Relaxed structures from a DFT study of these cases:
- an O vacancy near the interface of amorphous Al2O3 on amorphous InGaZn4O7
- an O vacancy with added H and F near the interface of amorphous Al2O3 on amorphous InGaZn4O7

They can include metastable forms and reference structures, such as a clean host or a free molecule. Learned potentials proposed many of the starting structures, and made any amorphous part.

A periodic cell (Al52FGa11HIn11O154Zn44), relaxed in HSE06:
274
Lattice="11 0 0 0 11 0 0 0 25.5228" pbc="T T T"
Al 3.628 1.338 0.047
Zn 3.584 4.39 0.04
Zn 0.565 1.329 0.2
O 5.534 3.887 0.163
O 8.567 7.749 0.168
Al 10.708 4.575 0.337
Zn 2.241 6.984 0.378
Zn 10.524 7.9 0.414
Zn 5.098 8.63 0.376
Ga 6.653 0.496 0.505
O 7.012 9.727 0.57
In 7.582 5.818 0.665
O 3.21 8.84 0.771
Zn 8.621 2.298 1.419
O 3.002 5.611 1.42
O 6.02 7.197 1.423
O 3.963 1.861 1.701
O 10.435 1.557 1.828
O 6.871 1.369 2.103
O 7.772 3.986 2.061
O 10.878 4.475 2.119
O 0.875 7.603 2.082
In 7.753 8.449 2.107
In 5.718 3.199 2.263
Zn 4.46 6.529 2.377
Zn 1.368 5.701 2.568
O 8.671 6.59 2.55
Zn 2.361 8.916 2.608
Zn 10.728 10.897 2.801
O 9.537 9.365 2.932
O 1.682 10.694 3.025
Ga 3.053 0.966 3.058
Zn 0.332 2.792 3.161
O 4.86 4.874 3.297
Zn 10.483 7.697 3.521
In 8.934 4.826 3.64
O 3.79 7.926 3.61
O 6.956 9.602 3.609
O 2.176 2.456 3.797
O 4.401 0.024 3.853
Zn 6.302 0.664 3.859
O 5.544 2.556 4.362
O 1.955 5.474 4.441
Zn 5.283 8.97 4.41
In 3.431 3.867 4.639
Ga 8.629 10.021 4.574
O 10.198 3.397 4.688
O 10.259 0.168 4.775
Zn 5.751 5.713 4.813
O 0.899 8.379 4.852
O 9.957 6.303 5.016
Zn 2.588 7.332 5.058
O 7.668 0.439 5.343
O 7.574 5.025 5.28
Zn 0.969 10.316 5.251
O 6.329 7.374 5.509
Zn 4.248 0.467 5.747
In 0.379 4.84 5.73
O 8.901 8.629 5.746
Zn 9.399 1.564 5.921
Ga 8.097 6.871 5.889
O 4.635 4.654 6.081
O 2.392 0.235 6.203
In 6.43 3.233 6.191
O 5.126 9.76 6.182
In 10.708 7.926 6.579
O 1.796 3.607 6.664
O 3.211 7.773 6.829
Zn 6.641 10.841 6.918
O 5.355 1.48 7.03
Zn 1.509 1.682 7.03
O 8.156 2.455 7.15
Zn 5.266 8.127 7.156
O 0.544 6.169 7.42
O 0.682 9.503 7.433
Zn 2.715 9.616 7.477
O 10.681 1.5 7.577
O 8.732 6.933 7.705
Zn 4.679 5.141 7.97
O 6.242 4.068 8.2
Zn 2.311 6.809 8.219
Zn 9.67 2.875 8.535
Ga 1.956 3.861 8.523
O 5.606 6.802 8.476
O 6.797 9.759 8.493
Zn 4.216 1.221 8.589
Zn 0.001 10.859 8.622
Zn 6.954 2.38 8.82
Zn 7.299 5.652 8.846
O 2.521 2.135 8.86
O 3.811 10.339 8.911
Zn 10.239 5.724 8.961
O 3.098 5.162 9.083
In 8.32 8.541 9.1
O 8.774 4.481 9.343
O 0.391 4.025 9.438
O 9.504 10.131 9.705
O 2.324 7.805 9.818
O 5.641 1.445 9.973
O 8.549 2.047 10.065
Zn 5.722 10.332 10.111
O 1.161 10.981 10.212
O 10.433 7.111 10.292
Zn 5.514 7.396 10.309
O 7.528 7.133 10.378
In 2.846 9.661 10.687
Ga 8.578 0.391 10.841
In 2.088 1.717 10.95
Ga 1.087 7.285 11.038
Ga 8.387 3.657 11.106
Zn 3.479 5.122 11.219
O 4.768 8.944 11.23
Ga 5.346 2.519 11.445
O 3.628 3.189 11.382
O 6.585 3.902 11.358
Zn 0.373 4.416 11.404
Zn 10.796 9.965 11.358
O 7.167 10.468 11.426
Zn 8.944 6.96 11.73
O 4.91 6.274 11.783
O 3.383 0.352 11.885
O 9.547 4.893 11.864
O 1.69 5.794 12.025
O 1.193 8.822 12.039
O 9.84 0.411 12.152
O 0.689 2.665 12.176
Zn 6.327 5.303 12.748
O 9.374 8.648 12.673
O 8.389 2.483 12.878
Zn 4.72 7.893 12.932
Zn 7.734 9.597 13.029
Ga 10.155 1.956 13.138
O 5.574 1.648 13.179
H 4.982 4.52 13.427
Al 4.051 0.568 13.469
O 7.889 6.251 13.569
Zn 0.011 8.597 13.673
Zn 9.504 5.212 13.806
O 3.005 7.532 13.868
Al 1.917 6.113 13.962
Zn 1.511 2.668 14.136
O 6.358 8.398 14.112
Ga 7.149 2.073 14.169
Zn 4.218 3.327 14.151
O 0.145 6.662 14.183
O 2.499 4.446 14.265
O 0.158 1.222 14.446
O 3.157 1.704 14.373
O 10.389 3.679 14.413
O 4.216 10.007 14.372
F 6.904 3.999 14.645
O 7.2 10.778 14.61
O 1.238 9.604 14.87
Al 7.544 7.308 14.976
Al 2.863 8.898 14.961
Al 5.801 9.787 15.269
Al 0.358 10.977 15.586
O 7.867 1.845 15.882
O 9.087 7.747 15.853
O 4.984 3.108 16.012
O 4.304 5.543 16.024
O 1.741 6.119 15.976
Al 0.066 6.753 16.005
O 9.703 10.365 15.993
Al 8.133 0.137 16.074
Al 10.684 3.74 16.111
Al 2.698 4.591 16.115
Al 5.95 4.701 16.148
O 6.731 6.366 16.196
O 1.416 3.273 16.28
O 5.361 0.102 16.593
O 10.104 5.393 16.605
O 3.23 8.382 16.598
O 6.499 8.899 16.683
Al 9.722 8.92 17.013
O 0.899 0.561 17.071
Al 4.922 1.753 17.101
O 0.327 8.178 17.094
O 7.411 4.175 17.171
O 9.837 2.899 17.329
Al 3.572 6.454 17.433
Al 1.643 2.007 17.527
Al 7.972 2.521 17.602
Al 8.652 5.299 17.66
Al 6.461 7.409 17.771
Al 1.941 8.603 17.825
O 7.749 10.975 17.806
O 3.33 1.536 17.898
O 3.008 4.697 17.897
Al 6.107 10.201 18.009
O 6.19 2.284 18.269
O 5.083 6.463 18.421
O 7.836 6.585 18.561
O 2.482 7.174 18.642
O 9.488 9.403 18.703
O 2.228 10.015 18.811
O 1.129 2.902 18.955
O 5.946 8.754 19.047
Al 3.341 0.325 19.216
O 8.808 1.877 19.153
Al 10.23 3.041 19.158
O 9.245 4.575 19.214
O 5.095 0.083 19.341
Al 8.956 0.115 19.287
Al 2.514 4.157 19.479
Al 5.765 3.089 19.752
O 3.964 3.112 20.097
O 6.487 4.68 20.1
O 1.166 5.268 20.087
Al 5.223 5.915 20.098
O 0.756 8.386 20.147
Al 10.03 8.494 20.095
Al 8.197 5.622 20.205
O 10.691 0.224 20.271
Al 2.061 6.935 20.343
Al 1.208 10.124 20.407
O 9.326 7.005 20.499
O 3.597 5.575 20.64
Al 5.048 8.634 20.574
O 7.755 10.772 20.585
O 2.469 0.402 20.767
Al 6.107 0.333 20.878
O 10.578 2.988 20.978
O 3.326 8.326 20.985
O 5.901 2.052 21.168
O 5.876 7.154 21.192
Al 0.604 4.333 21.439
Al 10.771 1.384 21.692
O 9.552 9.187 21.672
O 5.316 9.965 21.673
Al 4.243 2.632 21.852
O 2.23 3.731 22.05
O 8.389 5.551 22.064
O 1.857 6.621 22.143
Al 9.042 7.293 22.221
Al 8.41 10.464 22.251
O 0.969 10.067 22.35
O 9.249 1.105 22.534
Al 3.308 5.325 22.514
Al 2.371 0.303 22.566
O 3.969 1.136 22.764
O 4.736 4.076 22.817
Al 2.995 8.056 22.753
O 1.095 1.595 22.943
O 6.848 0.31 23.01
O 10.811 4.799 22.966
O 7.641 7.949 23.008
Al 5.99 7.215 23.09
O 4.231 6.817 23.161
O 10.458 7.483 23.285
O 7.579 3.37 23.403
Al 8.983 4.568 23.357
Al 10.634 9.303 23.368
Al 5.079 10.555 23.393
O 3.271 9.838 23.483
Al 7.914 1.648 23.553
Al 0.844 6.343 23.658
Al 1.671 3.248 23.78
O 8.981 9.935 23.911
Al 6.063 4.212 24.001
O 2.296 5.076 24.083
O 5.762 8.857 24.096
O 6.553 5.876 24.215
O 1.956 7.859 24.217
Al 7.707 8.887 24.562
O 3.041 2.728 24.765
Al 2.134 9.569 24.998
O 5.055 0.403 25.086
O 0.413 3.154 25.098
O 9.094 4.73 25.133
O 0.316 9.531 25.073
O 8.026 1.468 25.275
O 0.361 6.142 25.42
O 2.185 0.314 25.505

A periodic cell (Al52FGa11HIn11O154Zn44), relaxed in HSE06:
274
Lattice="11 0 0 0 11 0 0 0 25.5228" pbc="T T T"
Al 3.632 1.336 0.049
Zn 3.585 4.389 0.041
Zn 0.568 1.331 0.178
O 5.534 3.886 0.17
O 8.567 7.747 0.17
Al 10.706 4.576 0.337
Zn 2.248 6.973 0.372
Zn 10.525 7.9 0.411
Zn 5.101 8.633 0.375
Ga 6.661 0.496 0.507
O 7.018 9.728 0.57
In 7.584 5.82 0.666
O 3.214 8.835 0.777
Zn 8.627 2.305 1.419
O 3.001 5.606 1.426
O 6.021 7.198 1.425
O 3.964 1.858 1.706
O 10.441 1.559 1.818
O 6.876 1.369 2.108
O 7.773 3.988 2.064
O 10.874 4.473 2.12
O 0.874 7.601 2.088
In 7.752 8.449 2.104
In 5.721 3.196 2.258
Zn 4.461 6.53 2.373
Zn 1.363 5.7 2.564
O 8.674 6.593 2.558
Zn 2.361 8.908 2.602
Zn 10.721 10.895 2.774
O 9.538 9.365 2.921
O 1.681 10.688 3.039
Ga 3.056 0.963 3.06
Zn 0.33 2.788 3.158
O 4.864 4.872 3.29
Zn 10.476 7.693 3.517
In 8.935 4.825 3.639
O 3.791 7.924 3.611
O 6.956 9.604 3.603
O 2.173 2.45 3.8
O 4.398 0.02 3.864
Zn 6.299 0.66 3.858
O 5.534 2.553 4.36
O 1.952 5.468 4.439
Zn 5.284 8.972 4.403
In 3.433 3.865 4.621
Ga 8.632 10.023 4.561
O 10.194 3.391 4.686
O 10.261 0.169 4.757
Zn 5.75 5.712 4.804
O 0.896 8.383 4.851
O 9.954 6.302 5.018
Zn 2.582 7.327 5.049
Zn 0.994 10.328 5.184
O 7.668 0.434 5.34
O 7.571 5.024 5.279
O 6.326 7.373 5.498
In 0.374 4.84 5.727
O 8.901 8.628 5.729
Zn 4.25 0.455 5.762
Zn 9.398 1.558 5.903
Ga 8.096 6.878 5.881
O 4.628 4.654 6.07
O 2.385 0.228 6.198
In 6.426 3.237 6.176
O 5.142 9.756 6.183
In 10.704 7.941 6.573
O 1.768 3.603 6.677
O 3.203 7.771 6.819
Zn 6.656 10.825 6.92
O 5.361 1.475 7.046
Zn 1.498 1.674 7.024
O 8.146 2.443 7.134
Zn 5.245 8.112 7.135
O 0.535 6.176 7.415
O 0.672 9.489 7.467
Zn 2.683 9.607 7.478
O 10.67 1.485 7.574
O 8.714 6.944 7.703
Zn 4.67 5.128 7.959
O 6.238 4.061 8.192
Zn 2.3 6.811 8.21
Zn 9.656 2.864 8.498
Ga 1.928 3.855 8.533
O 5.597 6.799 8.459
O 6.821 9.777 8.518
Zn 4.19 1.21 8.589
Zn 10.998 10.855 8.639
Zn 6.91 2.335 8.771
Zn 7.292 5.673 8.792
O 2.498 2.129 8.861
O 3.784 10.333 8.9
Zn 10.256 5.729 8.954
O 3.086 5.158 9.064
In 8.32 8.525 9.137
O 8.773 4.491 9.265
O 0.381 4.035 9.473
O 9.503 10.12 9.724
O 2.3 7.811 9.805
O 5.623 1.433 9.968
O 8.525 2.046 10.046
Zn 5.716 10.336 10.114
O 1.13 10.99 10.243
O 10.407 7.078 10.325
Zn 5.511 7.403 10.288
O 7.523 7.107 10.397
In 2.827 9.665 10.684
Ga 8.559 0.383 10.811
In 2.067 1.729 10.96
Ga 8.354 3.7 10.969
Ga 1.067 7.3 11.031
Zn 3.462 5.12 11.153
O 4.763 8.953 11.205
O 6.575 3.887 11.343
Ga 5.332 2.508 11.441
O 3.619 3.193 11.362
Zn 10.775 9.961 11.407
O 7.156 10.479 11.442
Zn 0.325 4.439 11.46
O 4.86 6.294 11.746
Zn 8.933 6.904 11.806
O 3.377 0.36 11.866
O 9.472 4.844 11.874
O 1.696 5.804 12.007
O 1.199 8.823 12.045
O 9.779 0.41 12.164
O 0.664 2.675 12.184
Zn 6.243 5.314 12.696
O 9.395 8.626 12.688
Zn 4.759 7.937 12.915
O 8.4 2.551 13.016
Zn 7.765 9.598 13.027
Ga 10.154 1.929 13.141
O 5.562 1.633 13.169
H 4.965 4.504 13.4
Al 4.026 0.584 13.456
O 7.811 6.208 13.546
Zn 0.022 8.581 13.724
Zn 8.95 4.666 13.798
Al 2.003 6.145 13.867
O 3.088 7.554 13.879
O 6.388 8.442 14.093
Ga 7.136 1.914 14.2
Zn 1.486 2.721 14.151
Zn 4.226 3.331 14.159
O 3.133 1.74 14.332
O 2.506 4.495 14.299
O 0.378 6.761 14.309
O 0.172 1.234 14.443
O 10.416 3.728 14.448
O 4.228 10.04 14.357
O 7.216 10.835 14.614
F 6.911 3.984 14.662
O 1.268 9.657 14.851
Al 7.543 7.31 14.959
Al 2.876 8.932 14.959
Al 5.795 9.816 15.269
Al 0.381 0.002 15.596
O 9.002 7.835 15.842
O 7.879 1.844 15.93
O 4.987 3.106 16.01
O 4.348 5.525 16.037
O 9.729 10.395 16.012
Al 8.153 0.138 16.121
Al 10.722 3.812 16.139
Al 0.269 6.727 16.081
Al 2.775 4.555 16.151
Al 5.974 4.71 16.159
O 1.906 6.119 16.233
O 6.736 6.378 16.186
O 1.442 3.291 16.293
O 5.376 0.137 16.588
O 3.239 8.463 16.599
O 10.17 5.464 16.657
O 6.419 8.907 16.681
Al 9.735 8.917 16.999
O 0.919 0.588 17.079
Al 4.939 1.771 17.126
O 0.355 8.206 17.096
O 7.45 4.208 17.163
O 9.859 2.963 17.338
Al 3.523 6.429 17.426
Al 1.659 2.03 17.547
Al 8.001 2.564 17.61
Al 8.691 5.334 17.674
Al 6.447 7.412 17.758
Al 1.973 8.637 17.835
O 7.744 10.926 17.83
O 3.345 1.551 17.915
O 3.104 4.626 17.948
Al 6.087 10.193 18.006
O 6.214 2.317 18.279
O 5.067 6.48 18.413
O 7.828 6.597 18.567
O 2.505 7.207 18.665
O 9.522 9.404 18.703
O 2.23 10.039 18.839
O 1.138 2.906 18.981
O 8.84 1.864 19.125
O 5.951 8.761 19.062
Al 3.345 0.349 19.238
Al 10.244 3.054 19.167
O 9.24 4.581 19.235
O 5.101 0.101 19.338
Al 8.968 0.102 19.286
Al 2.542 4.152 19.524
Al 5.772 3.094 19.771
O 3.977 3.082 20.143
O 6.481 4.688 20.106
O 1.172 5.28 20.084
Al 5.216 5.924 20.081
Al 10.042 8.496 20.1
Al 8.185 5.636 20.21
O 0.766 8.392 20.175
O 10.701 0.228 20.291
Al 2.06 6.948 20.351
Al 1.216 10.132 20.427
O 9.332 7.009 20.503
O 3.603 5.56 20.65
Al 5.053 8.633 20.582
O 7.775 10.778 20.596
O 2.48 0.41 20.793
Al 6.123 0.326 20.863
O 10.572 3 20.991
O 3.335 8.327 21.003
O 5.938 2.045 21.182
O 5.875 7.149 21.196
Al 0.594 4.355 21.439
Al 10.777 1.394 21.701
O 9.56 9.188 21.68
O 5.326 9.973 21.673
Al 4.291 2.61 21.876
O 2.209 3.751 22.056
O 8.38 5.562 22.07
O 1.861 6.621 22.151
Al 9.046 7.301 22.224
Al 8.423 10.469 22.261
O 0.979 10.07 22.372
O 9.258 1.11 22.548
Al 3.307 5.32 22.517
Al 2.38 0.304 22.585
O 3.986 1.129 22.791
O 4.737 4.065 22.836
Al 3.002 8.053 22.763
O 6.862 0.302 23.034
O 1.102 1.598 22.957
O 10.802 4.817 22.969
O 7.642 7.953 23.009
Al 5.994 7.211 23.089
O 4.235 6.809 23.172
O 10.459 7.487 23.296
O 7.58 3.373 23.409
Al 8.979 4.578 23.358
Al 10.641 9.305 23.376
Al 5.091 10.554 23.398
O 3.281 9.834 23.496
Al 7.919 1.651 23.559
Al 0.842 6.345 23.661
Al 1.673 3.253 23.778
O 8.991 9.935 23.921
Al 6.067 4.213 24.01
O 2.299 5.079 24.095
O 5.765 8.854 24.098
O 6.558 5.876 24.222
O 1.957 7.86 24.223
Al 7.71 8.889 24.561
O 3.037 2.726 24.772
Al 2.138 9.566 25.003
O 5.06 0.399 25.099
O 0.41 3.159 25.093
O 9.092 4.732 25.137
O 0.321 9.533 25.087
O 8.031 1.474 25.282
O 0.362 6.143 25.426
O 2.19 0.311 25.513
